Relaxed crystal structures

HfWOs2 (Fm-3m), relaxed in r2SCAN:
{"group": "Fm-3m", "cell": {"a": 6.35}, "sites": [["Hf", "4a", 0, 0, 0], ["W", "4b", 0.5, 0.5, 0.5], ["Os", "8c", 0.25, 0.25, 0.25]]}

WOs (Pm-3m), relaxed in r2SCAN:
{"group": "Pm-3m", "cell": {"a": 3.118}, "sites": [["W", "1a", 0, 0, 0], ["Os", "1b", 0.5, 0.5, 0.5]]}

Hf12W3Ir49 (Fm-3m), relaxed in r2SCAN:
{"group": "Fm-3m", "cell": {"a": 15.692}, "sites": [["Ir", "4a", 0, 0, 0], ["W", "4b", 0.5, 0.5, 0.5], ["W", "8c", 0.25, 0.25, 0.25], ["Hf", "24d", 0, 0.25, 0.25], ["Hf", "24e", 0.2508, 0, 0], ["Ir", "48h", 0, 0.1227, 0.1227], ["Ir", "48i", 0.5, 0.123, 0.123], ["Ir", "96k", 0.1269, 0.1269, 0.2501]]}

Hf2Os6B (Fm-3m), relaxed in r2SCAN:
{"group": "Fm-3m", "cell": {"a": 8.059}, "sites": [["Hf", "8c", 0.25, 0.25, 0.25], ["Os", "24e", 0.2619, 0, 0], ["B", "4a", 0, 0, 0]]}

Hf12Re3Ir49 (Fm-3m), relaxed in r2SCAN:
{"group": "Fm-3m", "cell": {"a": 15.682}, "sites": [["Ir", "4a", 0, 0, 0], ["Re", "4b", 0.5, 0.5, 0.5], ["Re", "8c", 0.25, 0.25, 0.25], ["Hf", "24d", 0, 0.25, 0.25], ["Hf", "24e", 0.2503, 0, 0], ["Ir", "48h", 0, 0.1229, 0.1229], ["Ir", "48i", 0.5, 0.1226, 0.1226], ["Ir", "96k", 0.1275, 0.1275, 0.2502]]}

Hf3ReOs3Ir9 (Fm-3m), relaxed in r2SCAN:
{"group": "Fm-3m", "cell": {"a": 15.69}, "sites": [["Re", "4a", 0, 0, 0], ["Re", "4b", 0.5, 0.5, 0.5], ["Re", "8c", 0.25, 0.25, 0.25], ["Hf", "24d", 0, 0.25, 0.25], ["Hf", "24e", 0.2503, 0, 0], ["Os", "48h", 0, 0.121, 0.121], ["Ir", "48i", 0.5, 0.1227, 0.1227], ["Ir", "96k", 0.1272, 0.1272, 0.2496]]}

Hf12Re3Ir49 (I4/mmm), relaxed in r2SCAN:
{"group": "I4/mmm", "cell": {"a": 11.104, "c": 15.645}, "sites": [["Ir", "2a", 0, 0, 0], ["Re", "2b", 0, 0, 0.5], ["Re", "4e", 0, 0, 0.2498], ["Hf", "8h", 0.2502, 0.2502, 0], ["Hf", "4c", 0, 0.5, 0], ["Hf", "8f", 0.25, 0.25, 0.25], ["Hf", "4d", 0, 0.5, 0.25], ["Ir", "8i", 0.2433, 0, 0], ["Ir", "8j", 0.2571, 0.5, 0], ["Ir", "16n", 0, 0.2434, 0.2503], ["Ir", "16m", 0.1201, 0.1201, 0.1255], ["Ir", "16m", 0.1195, 0.1195, 0.3752], ["Ir", "32o", 0.3747, 0.1255, 0.1251]]}
